Relaxed structures from a DFT study of interstitial H in amorphous In-Ga oxide (In:Ga = 3:1)

They can include metastable forms and reference structures, such as a clean host or a free molecule. Learned potentials proposed many of the starting structures, and made any amorphous part.

A periodic cell (Ga18HIn54O108, charge +1), relaxed in r2SCAN:
181
Lattice="13.2629 0 0 0 13.2629 0 0 0 13.2629" pbc="T T T"
Ga 2.197 3.351 0.016
O 8.513 6.068 0.002
O 4.346 10.034 0.123
O 9.082 1.257 0.158
O 1.485 1.368 0.236
O 5.194 7.501 0.405
Ga 7.299 1.523 0.476
O 10.634 8.763 0.502
O 4.042 12.679 0.793
O 0.715 4.182 0.962
O 7.708 9.078 1.005
O 12.316 11.719 1.01
In 7.358 4.795 1.101
O 0.961 9.29 1.109
In 2.575 10.772 1.118
O 9.452 11.397 1.12
In 12.013 5.049 1.18
In 10.345 2.311 1.428
In 3.989 6.14 1.43
In 9.134 7.554 1.517
O 1.999 6.745 1.605
O 6.335 11.365 1.642
In 5.606 9.202 1.661
O 2.98 2.879 1.783
O 5.493 4.81 1.9
In 11.163 10.183 1.97
O 6.687 1.248 2.189
O 8.652 3.542 2.227
O 10.595 6.187 2.152
O 1.506 12.239 2.272
In 1.692 1.301 2.395
O 11.673 3.427 2.419
In 5.277 12.954 2.487
In 8.115 10.675 2.629
In 0.563 7.894 2.748
In 1.407 4.666 2.839
O 7.866 6.329 2.787
Ga 12.977 12.276 2.921
In 4.628 3.299 2.954
O 3.55 10.275 3.027
O 13.04 0.839 3.108
O 4.643 7.653 3.082
O 9.591 9.178 3.079
O 9.94 1.334 3.265
O 11.279 11.757 3.418
O 3.48 0.453 3.48
O 13.206 6.018 3.511
O 12.393 9.224 3.516
O 3.341 4.94 3.612
In 9.567 5.109 3.588
O 6.6 9.423 3.641
In 7.921 2.158 3.821
O 1.037 3.015 4.067
In 6.503 7.16 4.057
In 2.533 11.797 4.093
Ga 10.078 12.954 4.094
In 12.15 2.38 4.25
Ga 3.513 8.672 4.188
O 8.496 12.035 4.163
O 5.686 2.358 4.42
O 1.679 8.585 4.363
O 5.644 12.273 4.533
O 0.52 11.581 4.709
In 10.683 8.842 4.821
O 11.037 4.15 4.887
O 8.304 3.965 4.969
O 5.745 5.356 5.047
Ga 5.906 10.413 5.045
O 10.054 6.781 5.066
Ga 0.209 9.75 5.232
In 4.502 0.855 5.305
Ga 3.909 5.387 5.307
In 12.197 5.876 5.486
O 10.988 0.245 5.629
O 8.382 1.197 5.638
O 4.389 9.542 5.613
O 3.507 7.139 5.739
O 12.686 7.902 5.906
In 7.345 12.713 5.907
O 6.92 7.702 6.013
O 3.168 12.139 6.017
Ga 6.925 4.465 6.135
O 11.845 10.339 6.092
O 2.79 1.578 6.217
In 1.461 3.233 6.15
O 12.707 2.461 6.32
O 0.843 5.353 6.528
In 1.473 7.466 6.509
O 9.46 9.232 6.507
O 6.916 10.745 6.533
In 9.88 4.01 6.634
O 3.367 4.214 6.569
In 12.313 12.287 6.741
In 8.831 7.174 6.787
O 1.42 9.595 6.759
O 5.723 0.573 7.033
Ga 9.752 0.707 7.048
H 6.056 1.514 7.135
In 5.116 7.815 7.05
Ga 2.349 0.133 7.158
O 6.346 3.158 7.308
O 8.199 5.201 7.328
O 11.193 5.448 7.353
O 8.774 12.416 7.447
In 3.126 10.493 7.458
Ga 8.531 10.501 7.587
O 0.628 0.095 7.75
O 9.498 2.408 7.873
O 5.322 5.995 8.033
In 11.429 9.363 7.965
O 11.222 0.279 8.249
In 12.575 1.981 8.334
In 4.561 3.909 8.262
O 4.656 9.396 8.33
O 1.202 3.103 8.354
Ga 1.315 5.127 8.491
O 1.983 6.94 8.465
O 10.018 7.567 8.51
O 3.122 12.421 8.556
O 12.523 11.139 8.653
O 7.516 9.115 8.793
Ga 11.581 6.361 8.919
In 7.731 3.022 8.955
O 12.567 7.974 8.995
O 9.851 10.422 8.98
O 4.093 1.991 9.091
In 4.966 0.094 9.155
O 6.416 11.838 9.309
O 12.984 5.15 9.4
Ga 6.041 10.045 9.417
O 1.976 10.227 9.548
In 0.953 12.141 9.56
O 2.945 4.61 9.656
Ga 8.815 8.194 9.767
O 6.74 1.338 9.868
In 6.161 6.073 9.898
In 1.178 8.226 9.934
In 10.945 12.021 9.893
O 6.021 4.002 10.003
In 2.364 2.56 10.106
O 12.12 2.238 10.344
O 8.054 6.54 10.277
O 1.704 0.631 10.645
O 8.943 3.498 10.601
In 7.668 12.923 10.735
O 11.058 6.211 10.767
O 9.675 0.174 10.936
O 4.58 6.668 11.035
O 5.273 9.57 11.018
O 12.773 12.535 11.086
Ga 3.062 5.619 11.231
In 3.291 10.535 11.151
O 4.336 12.388 11.183
O 1.372 6.4 11.27
In 10.324 2.201 11.435
O 9.5 8.576 11.372
In 5.654 2.48 11.45
In 12.859 4.906 11.464
In 9.326 5.314 11.547
O 1.061 3.346 11.668
O 13.202 8.985 11.655
O 2.745 8.566 11.774
In 0.044 1.304 11.888
O 10.796 11.05 11.919
O 7.493 11.232 11.916
O 3.649 2.289 11.984
In 11.403 7.961 11.971
Ga 4.581 8.215 12.105
In 2.989 0.275 12.434
O 6.419 0.526 12.445
In 13.042 10.918 12.485
O 1.874 11.495 12.471
O 11.021 4.077 12.593
In 8.968 10.033 12.739
O 3.265 4.928 12.938
In 5.676 11.732 12.856
O 6.841 3.184 13.046
In 1.235 7.642 13.029
O 11.561 1.269 13.056
O 12.623 6.526 13.056
In 10.478 12.742 13.152

A periodic cell (Ga18HIn54O108, charge +1), relaxed in HSE06:
181
Lattice="13.2629 0 0 0 13.2629 0 0 0 13.2629" pbc="T T T"
Ga 2.158 3.362 0.032
O 8.519 6.034 0.007
O 4.349 10.064 0.123
O 9.103 1.248 0.175
O 1.494 1.377 0.211
O 5.168 7.528 0.4
Ga 7.32 1.501 0.489
O 10.622 8.76 0.504
O 4.066 12.721 0.786
O 0.705 4.199 0.986
O 7.719 9.067 1.001
O 12.32 11.695 1.002
In 7.369 4.778 1.119
O 0.982 9.265 1.127
In 2.569 10.756 1.114
O 9.455 11.388 1.112
In 11.992 5.026 1.155
In 3.99 6.152 1.412
In 10.335 2.279 1.463
In 9.138 7.545 1.515
O 2.005 6.738 1.605
In 5.618 9.211 1.642
O 6.339 11.357 1.639
O 2.964 2.861 1.791
O 5.485 4.813 1.872
In 11.166 10.181 1.97
O 10.578 6.151 2.134
O 6.736 1.201 2.2
O 8.656 3.536 2.242
O 1.518 12.241 2.25
In 1.728 1.245 2.35
O 11.675 3.406 2.402
In 5.296 12.949 2.488
In 8.123 10.668 2.621
O 7.872 6.331 2.798
In 0.577 7.898 2.764
In 4.603 3.331 2.943
In 1.402 4.692 2.85
Ga 13 12.276 2.949
O 3.546 10.275 3.01
O 4.655 7.655 3.078
O 9.602 9.184 3.077
O 13.108 0.844 3.152
O 9.932 1.316 3.277
O 11.289 11.775 3.394
O 3.49 0.422 3.471
O 13.217 6.04 3.527
O 12.388 9.213 3.515
O 3.341 4.949 3.614
In 9.571 5.115 3.601
O 6.604 9.42 3.622
In 7.922 2.155 3.823
O 1.026 3.095 4.113
In 6.501 7.165 4.051
In 2.548 11.785 4.077
Ga 10.077 12.941 4.103
In 12.216 2.432 4.242
Ga 3.525 8.679 4.171
O 8.504 12.009 4.159
O 5.656 2.353 4.371
O 1.701 8.579 4.361
O 5.646 12.268 4.529
O 0.55 11.532 4.657
In 10.695 8.86 4.817
O 11.051 4.173 4.892
O 8.313 3.959 4.967
Ga 5.919 10.405 5.032
O 5.754 5.366 5.057
O 10.08 6.806 5.065
Ga 0.231 9.733 5.244
In 4.489 0.869 5.288
Ga 3.918 5.382 5.311
In 12.214 5.894 5.495
O 8.362 1.18 5.618
O 4.406 9.532 5.589
O 10.954 0.189 5.66
O 3.516 7.126 5.764
O 12.735 7.9 5.903
In 7.337 12.705 5.889
O 6.922 7.705 6.001
O 3.156 12.125 6.003
Ga 6.946 4.482 6.137
O 11.879 10.333 6.113
O 2.76 1.557 6.183
In 1.464 3.239 6.179
O 12.707 2.45 6.325
In 1.497 7.463 6.529
O 9.481 9.251 6.505
O 6.932 10.741 6.513
In 9.891 4.037 6.636
O 3.387 4.193 6.56
O 0.854 5.356 6.56
In 8.842 7.206 6.763
O 1.457 9.584 6.759
In 12.27 12.279 6.792
O 5.709 0.583 7.006
Ga 9.726 0.71 7.048
In 5.128 7.804 7.043
Ga 2.337 0.117 7.136
H 6.051 1.51 7.115
O 6.365 3.188 7.321
O 8.226 5.246 7.286
O 11.205 5.464 7.355
In 3.144 10.496 7.444
O 8.732 12.439 7.455
Ga 8.535 10.517 7.586
O 0.62 0.074 7.741
O 9.465 2.425 7.841
In 11.416 9.383 7.986
O 5.323 6.002 8.056
O 11.201 0.293 8.261
In 12.582 1.963 8.329
In 4.564 3.905 8.258
O 4.673 9.401 8.292
O 1.184 3.107 8.371
Ga 1.294 5.136 8.511
O 1.948 6.952 8.494
O 9.993 7.577 8.509
O 3.118 12.414 8.535
O 12.517 11.153 8.674
O 7.529 9.15 8.815
Ga 11.565 6.382 8.926
O 4.055 1.983 9.028
In 7.723 2.987 8.969
O 12.543 7.998 9.012
O 9.869 10.474 8.954
In 4.945 0.105 9.149
O 6.382 11.851 9.321
O 12.966 5.173 9.421
Ga 6.029 10.053 9.412
O 1.966 10.234 9.578
In 0.958 12.142 9.556
O 2.935 4.608 9.655
Ga 8.791 8.17 9.78
O 6.717 1.331 9.881
In 6.143 6.045 9.919
In 1.154 8.242 9.949
In 10.941 12.044 9.909
O 6.018 3.981 10.013
In 2.371 2.56 10.106
O 12.117 2.205 10.332
O 8.022 6.536 10.309
O 1.7 0.635 10.64
O 8.945 3.482 10.606
In 7.652 12.912 10.737
O 11.026 6.233 10.768
O 9.648 0.185 10.924
O 5.234 9.553 10.989
O 4.572 6.643 11.055
O 12.786 12.531 11.083
Ga 3.044 5.607 11.236
In 3.28 10.536 11.173
O 4.323 12.384 11.186
O 1.369 6.41 11.284
In 10.336 2.191 11.431
O 9.505 8.61 11.356
In 5.677 2.475 11.48
In 12.858 4.921 11.466
In 9.323 5.299 11.544
O 1.056 3.352 11.669
O 13.182 8.988 11.677
O 2.732 8.569 11.796
In 0.046 1.303 11.874
O 3.674 2.271 11.941
O 10.785 11.078 11.918
O 7.472 11.228 11.92
In 11.387 7.962 11.98
Ga 4.562 8.209 12.087
In 2.999 0.281 12.423
O 6.443 0.523 12.449
In 13.039 10.928 12.474
O 1.871 11.494 12.487
O 11.047 4.083 12.556
In 8.959 10.041 12.736
O 3.248 4.913 12.942
In 5.668 11.751 12.864
O 11.565 1.258 13.043
In 1.222 7.637 13.04
O 6.85 3.164 13.075
O 12.613 6.519 13.05
In 10.491 12.737 13.168

A periodic cell (Ga18HIn54O108, charge -1), relaxed in r2SCAN:
181
Lattice="13.2629 0 0 0 13.2629 0 0 0 13.2629" pbc="T T T"
Ga 2.191 3.358 0.051
O 4.308 10.168 0.145
O 1.525 1.391 0.269
Ga 7.397 1.542 0.366
O 5.131 7.561 0.449
O 10.605 8.767 0.505
O 0.71 4.275 0.923
O 4.223 12.987 0.883
O 7.686 9.093 0.992
O 12.342 11.718 1.034
In 7.321 4.761 1.108
O 0.854 9.324 1.074
O 9.456 11.427 1.12
In 2.515 10.698 1.151
In 12.032 5.126 1.256
In 10.433 2.353 1.367
In 3.944 6.17 1.492
In 9.081 7.564 1.505
O 1.979 6.859 1.556
In 5.551 9.269 1.691
O 6.292 11.36 1.714
O 2.9 2.969 1.883
O 5.455 4.807 1.931
O 7.241 0.875 2.031
In 11.157 10.195 1.974
O 10.533 6.201 2.148
O 8.703 3.533 2.189
O 1.597 12.241 2.255
In 1.817 1.216 2.412
O 11.759 3.428 2.404
In 8.095 10.707 2.637
In 5.45 13.163 2.624
In 0.544 7.886 2.738
O 7.831 6.298 2.768
In 1.36 4.591 2.852
O 3.51 10.166 3.023
Ga 13.048 12.247 2.955
In 4.554 3.424 3.119
O 4.627 7.642 3.097
O 9.579 9.192 3.072
O 13.171 0.807 3.184
O 10.13 1.336 3.262
O 13.129 5.998 3.422
O 11.317 11.758 3.424
O 12.377 9.201 3.505
O 3.497 0.467 3.639
In 9.523 5.103 3.581
O 3.219 5.207 3.575
O 6.636 9.337 3.632
In 8.05 2.068 3.729
O 5.892 1.939 3.918
In 6.464 7.122 4.034
In 2.686 11.802 4.101
Ga 10.093 12.928 4.116
In 12.13 2.327 4.243
O 0.952 3.074 4.183
Ga 3.486 8.607 4.231
O 8.515 12.015 4.195
O 1.644 8.504 4.397
O 5.642 12.124 4.476
O 0.611 11.486 4.6
H 3.852 3.049 4.771
In 10.687 8.822 4.802
O 8.27 3.936 4.938
O 11.011 4.133 4.852
O 5.656 5.266 4.989
O 10.032 6.759 5.037
Ga 5.933 10.36 5.014
Ga 0.235 9.741 5.23
Ga 3.812 5.372 5.327
In 4.524 1.308 5.41
In 12.157 5.856 5.46
O 8.436 1.122 5.577
O 4.426 9.476 5.61
O 11.006 0.194 5.658
O 3.483 7.131 5.786
O 12.616 7.883 5.897
In 7.198 12.74 5.931
O 6.934 7.553 6.007
Ga 6.917 4.51 6.111
O 11.879 10.347 6.093
O 2.988 11.955 6.102
In 1.38 3.218 6.227
O 2.715 1.583 6.392
O 12.597 2.475 6.376
In 1.426 7.423 6.528
O 9.494 9.196 6.507
O 6.947 10.669 6.505
In 9.887 3.953 6.606
O 0.749 5.356 6.551
O 3.224 4.332 6.7
In 8.866 7.13 6.789
O 1.376 9.519 6.81
In 12.294 12.262 6.821
O 5.523 0.34 6.901
Ga 9.714 0.654 7.027
In 5.131 7.823 7.035
Ga 2.34 0.038 7.165
O 6.254 3.215 7.218
O 8.212 5.159 7.322
O 11.136 5.449 7.345
In 3.077 10.433 7.547
Ga 8.526 10.494 7.55
O 8.688 12.416 7.455
O 0.606 0.074 7.79
O 9.477 2.365 7.841
In 11.432 9.333 7.944
O 5.315 6.019 8.047
O 11.176 0.23 8.277
In 4.55 3.931 8.274
In 12.535 1.934 8.369
O 1.153 3.099 8.415
O 4.646 9.357 8.352
Ga 1.297 5.111 8.532
O 1.956 6.915 8.487
O 10.004 7.549 8.528
O 3.104 12.417 8.63
O 12.547 11.091 8.7
O 7.504 9.092 8.793
In 5.035 0.134 8.923
In 7.69 3 8.853
Ga 11.555 6.332 8.931
O 9.857 10.419 8.937
O 12.553 7.943 8.991
O 4.164 2.033 9.211
O 6.383 11.804 9.309
O 12.95 5.133 9.434
Ga 6.028 10.017 9.432
O 2.006 10.206 9.611
In 0.989 12.135 9.607
O 2.929 4.602 9.692
O 6.776 1.308 9.764
Ga 8.794 8.18 9.772
In 6.165 6.067 9.899
In 1.163 8.225 9.935
In 10.959 11.973 9.919
O 6.051 3.998 9.975
In 2.368 2.549 10.132
O 8.046 6.535 10.304
O 12.103 2.192 10.374
O 8.941 3.484 10.526
O 1.715 0.633 10.691
In 7.657 12.887 10.673
O 11.021 6.204 10.784
O 9.677 0.114 10.93
O 5.29 9.504 11.033
O 4.583 6.609 11.067
O 12.79 12.512 11.109
In 3.342 10.551 11.236
Ga 3.039 5.595 11.27
O 1.357 6.399 11.273
O 4.362 12.386 11.27
In 10.288 2.169 11.417
In 5.636 2.434 11.367
O 9.482 8.617 11.359
In 12.83 4.893 11.509
In 9.301 5.26 11.556
O 13.184 8.979 11.634
O 1.048 3.344 11.687
O 2.755 8.565 11.811
In 0.07 1.293 11.917
O 10.815 11.025 11.942
O 3.647 2.335 12.016
In 11.367 7.971 11.968
O 7.47 11.264 11.955
Ga 4.579 8.164 12.094
O 6.493 0.581 12.331
In 3.046 0.301 12.483
In 13.065 10.898 12.52
O 1.882 11.518 12.518
O 11.002 4.047 12.613
In 8.941 10.054 12.751
O 6.796 3.188 13.028
O 3.244 4.948 12.986
In 1.206 7.653 13.01
In 5.698 11.865 12.965
O 11.637 1.225 13.101
O 12.584 6.544 13.053
In 10.513 12.74 13.15
O 9.188 1.407 13.247
O 8.466 6.045 13.257

A periodic cell (Ga18HIn54O108, charge -1), relaxed in HSE06:
181
Lattice="13.2629 0 0 0 13.2629 0 0 0 13.2629" pbc="T T T"
O 9.223 1.401 0.011
O 8.481 6.01 0.005
Ga 2.126 3.378 0.073
O 1.549 1.401 0.235
O 4.294 10.204 0.18
Ga 7.435 1.515 0.4
O 5.101 7.58 0.45
O 10.597 8.766 0.5
O 0.678 4.282 0.95
O 4.298 13.102 0.869
O 7.699 9.08 0.985
O 12.347 11.686 1.013
In 7.344 4.749 1.142
O 0.851 9.269 1.105
O 9.465 11.417 1.103
In 11.985 5.094 1.204
In 2.475 10.641 1.161
In 10.435 2.296 1.422
In 3.947 6.174 1.495
In 9.09 7.561 1.507
O 1.974 6.829 1.565
In 5.562 9.277 1.673
O 6.311 11.356 1.701
O 2.868 2.951 1.885
O 5.455 4.803 1.907
In 11.168 10.191 1.973
O 7.292 0.855 2.063
O 10.529 6.179 2.135
O 8.715 3.522 2.215
O 1.611 12.228 2.234
In 1.862 1.158 2.36
O 11.738 3.431 2.398
In 8.109 10.701 2.624
In 5.483 13.157 2.624
O 7.845 6.3 2.782
In 0.548 7.876 2.767
In 1.343 4.622 2.864
O 3.499 10.158 3.02
Ga 13.074 12.256 2.975
In 4.539 3.413 3.07
O 4.638 7.636 3.097
O 9.596 9.198 3.069
O 13.234 0.822 3.2
O 10.165 1.339 3.309
O 11.335 11.785 3.392
O 13.139 6.019 3.464
O 12.372 9.195 3.509
O 3.512 0.428 3.616
In 9.544 5.107 3.595
O 3.23 5.192 3.554
O 6.646 9.33 3.603
In 8.046 2.079 3.746
O 5.876 1.946 3.878
In 6.471 7.132 4.03
In 2.7 11.783 4.099
Ga 10.101 12.918 4.13
In 12.166 2.364 4.24
O 0.906 3.174 4.231
Ga 3.496 8.605 4.222
O 8.534 11.993 4.18
O 1.661 8.499 4.401
O 5.667 12.097 4.45
O 0.643 11.443 4.558
H 3.856 3.058 4.739
In 10.704 8.834 4.801
O 8.284 3.938 4.94
O 11.022 4.157 4.872
O 5.675 5.292 5.003
O 10.055 6.785 5.039
Ga 5.956 10.339 5
Ga 0.259 9.729 5.249
Ga 3.827 5.362 5.304
In 4.485 1.322 5.364
In 12.178 5.868 5.479
O 8.43 1.102 5.552
O 4.457 9.447 5.587
O 10.974 0.13 5.701
O 3.482 7.109 5.796
O 12.658 7.882 5.9
In 7.193 12.735 5.899
O 6.929 7.583 5.997
Ga 6.942 4.532 6.111
O 11.918 10.347 6.119
O 2.979 11.931 6.1
O 2.641 1.54 6.284
In 1.371 3.224 6.251
O 12.589 2.451 6.384
In 1.447 7.419 6.547
O 9.515 9.226 6.5
O 6.968 10.676 6.483
In 9.891 3.99 6.617
O 0.761 5.361 6.598
O 3.25 4.297 6.658
O 5.52 0.373 6.831
In 8.867 7.178 6.761
O 1.413 9.506 6.817
In 12.262 12.258 6.878
Ga 9.689 0.659 7.032
In 5.127 7.813 7.025
Ga 2.329 0.03 7.144
O 6.297 3.266 7.253
O 8.24 5.223 7.279
O 11.155 5.462 7.354
O 8.636 12.449 7.47
In 3.078 10.442 7.57
Ga 8.528 10.52 7.551
O 0.601 0.058 7.795
O 9.44 2.387 7.812
In 11.421 9.357 7.964
O 5.305 6.031 8.071
O 11.156 0.251 8.296
In 4.546 3.935 8.252
O 4.659 9.366 8.321
In 12.539 1.924 8.371
O 1.129 3.103 8.428
O 1.924 6.931 8.519
O 9.972 7.566 8.523
Ga 1.271 5.121 8.554
O 3.11 12.424 8.611
O 12.544 11.107 8.729
In 5.04 0.174 8.843
O 7.515 9.146 8.825
In 7.681 2.973 8.874
Ga 11.533 6.359 8.937
O 9.878 10.48 8.903
O 4.072 2.019 9.018
O 12.524 7.971 9.012
O 6.328 11.829 9.321
Ga 6.007 10.032 9.438
O 12.929 5.16 9.453
O 2.001 10.215 9.645
In 0.998 12.143 9.61
O 2.914 4.598 9.684
O 6.732 1.308 9.775
Ga 8.764 8.159 9.783
In 6.138 6.032 9.918
In 10.952 12.003 9.931
O 6.031 3.97 9.991
In 1.138 8.236 9.953
In 2.391 2.537 10.115
O 8.005 6.534 10.334
O 12.092 2.172 10.373
O 8.929 3.466 10.549
O 1.716 0.635 10.69
In 7.633 12.877 10.672
O 10.98 6.228 10.778
O 9.643 0.127 10.923
O 5.245 9.482 11.018
O 4.57 6.571 11.091
O 12.797 12.518 11.105
Ga 3.019 5.566 11.276
O 1.355 6.399 11.287
O 9.485 8.646 11.341
In 3.324 10.542 11.284
O 4.346 12.354 11.32
In 10.294 2.16 11.432
In 5.699 2.435 11.427
In 12.826 4.896 11.5
In 9.294 5.254 11.551
O 1.049 3.346 11.683
O 13.169 8.973 11.656
O 2.739 8.56 11.85
In 0.075 1.294 11.9
O 3.702 2.3 11.915
O 10.807 11.047 11.929
O 7.447 11.25 11.947
In 11.352 7.971 11.971
Ga 4.558 8.139 12.08
O 6.547 0.578 12.342
In 3.072 0.315 12.472
In 13.057 10.905 12.492
O 1.862 11.5 12.547
O 11.027 4.059 12.573
In 8.932 10.06 12.743
O 3.223 4.915 12.991
O 12.568 6.529 13.034
In 1.189 7.626 13.029
In 5.693 11.88 12.976
O 11.653 1.211 13.102
O 6.826 3.164 13.081
In 10.543 12.726 13.161

A periodic cell (Ga18In54O108), relaxed in r2SCAN:
180
Lattice="13.2629 0 0 0 13.2629 0 0 0 13.2629" pbc="T T T"
Ga 2.209 3.345 0.009
O 4.347 10.048 0.13
O 9.066 1.25 0.17
O 1.485 1.364 0.243
O 5.205 7.503 0.402
Ga 7.282 1.539 0.472
O 10.649 8.767 0.507
O 4.038 12.699 0.828
O 0.721 4.177 0.96
O 7.723 9.074 1.005
O 12.332 11.722 1.023
In 7.373 4.795 1.081
O 0.977 9.292 1.112
In 2.582 10.789 1.134
O 9.461 11.398 1.125
In 12.015 5.034 1.167
In 10.335 2.297 1.435
In 3.999 6.147 1.438
In 9.152 7.556 1.517
O 2.003 6.745 1.606
In 5.618 9.213 1.649
O 6.348 11.374 1.64
O 2.989 2.875 1.772
O 5.508 4.811 1.875
In 11.168 10.198 1.978
O 10.613 6.184 2.149
O 6.652 1.287 2.185
O 8.653 3.543 2.224
O 1.528 12.27 2.291
In 1.711 1.301 2.41
O 11.668 3.42 2.412
In 5.281 12.954 2.524
In 8.123 10.687 2.645
In 1.419 4.67 2.832
O 7.88 6.331 2.775
In 0.574 7.9 2.75
In 4.654 3.28 2.909
O 3.55 10.289 3.035
Ga 12.985 12.28 2.951
O 13.051 0.845 3.117
O 4.644 7.663 3.069
O 9.603 9.18 3.083
O 9.937 1.332 3.274
O 11.269 11.775 3.424
O 13.226 6.023 3.517
O 12.408 9.235 3.511
O 3.516 0.513 3.553
O 3.364 4.937 3.581
In 9.577 5.11 3.584
O 6.612 9.412 3.625
In 7.921 2.167 3.838
In 6.52 7.182 4.038
O 1.041 3.024 4.063
In 2.575 11.843 4.107
Ga 10.045 12.952 4.124
Ga 3.525 8.685 4.184
O 8.472 12.027 4.196
In 12.152 2.377 4.25
O 5.726 2.433 4.416
O 1.689 8.593 4.365
O 5.633 12.229 4.503
O 0.533 11.582 4.692
In 10.716 8.842 4.817
O 11.05 4.151 4.884
O 8.322 3.979 4.97
O 5.761 5.394 5.025
Ga 5.932 10.418 5.036
O 10.077 6.784 5.054
Ga 0.243 9.76 5.24
Ga 3.927 5.384 5.281
In 4.577 0.987 5.399
In 12.209 5.874 5.482
O 11 0.243 5.634
O 8.402 1.157 5.618
O 4.426 9.517 5.608
O 3.507 7.127 5.728
O 12.693 7.898 5.9
O 6.947 7.707 5.998
In 7.26 12.74 6.001
In 1.467 3.226 6.149
Ga 6.939 4.517 6.128
O 11.877 10.343 6.097
O 3.076 12.05 6.06
O 2.766 1.56 6.229
O 12.711 2.463 6.32
O 3.391 4.187 6.527
O 0.855 5.344 6.532
In 1.486 7.452 6.505
O 9.507 9.237 6.51
O 6.958 10.7 6.522
In 9.887 4.022 6.634
In 8.855 7.197 6.775
O 1.421 9.564 6.782
In 12.323 12.291 6.751
O 5.599 0.298 7.007
Ga 9.749 0.7 7.04
In 5.134 7.829 7.021
Ga 2.356 0.101 7.16
O 6.354 3.241 7.29
O 8.232 5.246 7.308
O 11.214 5.448 7.351
In 3.118 10.478 7.502
O 8.772 12.421 7.471
Ga 8.55 10.504 7.578
O 0.626 0.106 7.76
O 9.505 2.406 7.854
O 5.311 6.015 8.017
In 11.448 9.366 7.966
In 4.577 3.894 8.238
O 11.219 0.275 8.255
In 12.586 1.969 8.332
O 4.666 9.385 8.336
O 1.21 3.104 8.357
Ga 1.322 5.122 8.497
O 1.985 6.932 8.467
O 10.034 7.567 8.514
O 3.095 12.425 8.601
O 12.543 11.139 8.664
O 7.532 9.104 8.792
In 7.707 2.978 8.906
Ga 11.588 6.364 8.919
In 5.028 0.107 9.005
O 12.576 7.975 9.005
O 9.869 10.424 8.977
O 4.131 2.008 9.143
O 6.434 11.816 9.339
O 12.988 5.15 9.402
Ga 6.054 10.031 9.419
O 2.952 4.608 9.649
O 1.987 10.213 9.57
In 0.976 12.148 9.571
Ga 8.825 8.186 9.769
O 6.759 1.322 9.862
In 6.17 6.063 9.867
In 1.189 8.222 9.936
In 10.957 12.021 9.895
O 6.033 3.998 9.996
In 2.374 2.556 10.106
O 12.127 2.23 10.342
O 8.053 6.542 10.285
O 8.947 3.486 10.56
O 1.701 0.641 10.662
In 7.664 12.911 10.74
O 11.061 6.21 10.766
O 9.679 0.164 10.95
O 4.597 6.648 11.03
O 5.294 9.549 11.023
O 12.781 12.533 11.092
Ga 3.071 5.612 11.226
In 3.31 10.533 11.173
O 4.342 12.374 11.213
O 1.381 6.399 11.27
In 10.323 2.198 11.417
In 5.644 2.461 11.413
O 9.511 8.581 11.371
In 12.866 4.906 11.462
In 9.324 5.295 11.524
O 1.065 3.348 11.667
O 13.21 8.981 11.664
O 2.763 8.555 11.779
In 0.046 1.306 11.899
O 10.806 11.047 11.926
O 7.504 11.243 11.949
O 3.645 2.298 12.005
In 11.408 7.956 11.974
Ga 4.598 8.194 12.092
In 2.999 0.274 12.438
O 6.412 0.537 12.441
In 13.048 10.917 12.495
O 1.874 11.493 12.483
O 11.027 4.072 12.576
In 8.974 10.031 12.746
O 3.262 4.938 12.941
In 5.675 11.752 12.87
O 6.841 3.193 13.018
In 1.247 7.643 13.03
O 11.55 1.271 13.052
O 12.632 6.52 13.054
In 10.468 12.744 13.146
O 8.546 6.06 13.255
